Nb3ZrSi2Sn2 (P-6m2)

This crystal was built from Nb3TiC2Sn2 (P3m1; itself a constructed crystal) by replacing C by Si, then rearranging the Ti and Nb atoms into a pattern of space group P-6m2, then replacing Ti by Zr.

We optimised the atoms and lattice with plane-wave r2SCAN in our DFT code, keeping the symmetry. For comparison we relaxed it with the hybrid HSE06 (our DFT code) and PBEsol (our DFT code).

Computing times, on virtual CPUs of a shared Intel Xeon server
Method | k-points | One run
r2SCAN (our DFT code) | 9×9×1 | 86 s on 1 CPU
r2SCAN (VASP) | 9×9×1 | not given
PBEsol (our DFT code) | 9×9×1 | 64 s on 1 CPU
r2SCAN (our DFT code, second run) | 9×9×1 | 65 s on 1 CPU
HSEsol (our DFT code) | 9×9×1 | 1.8 min on 6 CPUs
HSE06 (our DFT code) | 9×9×1 | 1.8 min on 6 CPUs
One run is the wall time to compute the 16-atom cell from scratch, at fixed geometry with those k-points, plus any analysis of its bands, orbitals and charges, which differs between methods.

HSE06 tends to make a metal's bands too wide and its moments too large, so a GGA is often nearer to measurement. The density of states is a broadened average over interpolated bands, and can be 20% or more from the value at the Fermi level itself.

data_Nb3ZrSi2Sn2
_symmetry_space_group_name_H-M 'P-6m2'
_symmetry_Int_Tables_number 187
_cell_length_a 3.676
_cell_length_b 3.676
_cell_length_c 27.136
_cell_angle_alpha 90
_cell_angle_beta 90
_cell_angle_gamma 120
loop_
_atom_site_label
_atom_site_fract_x
_atom_site_fract_y
_atom_site_fract_z
Si1 0.3333 0.6667 0.1215
Si2 0.3333 0.6667 0.3781
Zr1 0.6667 0.3333 0.3215
Nb1 0.6667 0.3333 0.1709
Nb2 0 0 0.0719
Nb3 0 0 0.4281
Sn1 0.6667 0.3333 0
Sn2 0.6667 0.3333 0.5
Sn3 0 0 0.2431

Property | r2SCAN | HSE06 | PBEsol
Formation energy (eV/atom) | −0.346 | −0.385 | −0.362
Volume per atom (Å³) | 19.85 | 19.52 | 19.33
Density of states within 0.4 eV of E_F (states/eV per atom) | 0.48 | 0.40 | 0.49
Highest phonon at Γ (cm⁻¹) | n/a | n/a | 423

It has no band gap in r2SCAN, and the states at the Fermi level are mainly Nb d. It has none in HSEsol or HSE06 either. With 12×12×2 k-points in place of 9×9×1, r2SCAN gives a density of states within 0.4 eV of E_F of 0.44 states/eV per atom.

At 0 K, PBEsol finds no imaginary vibration at the zone centre.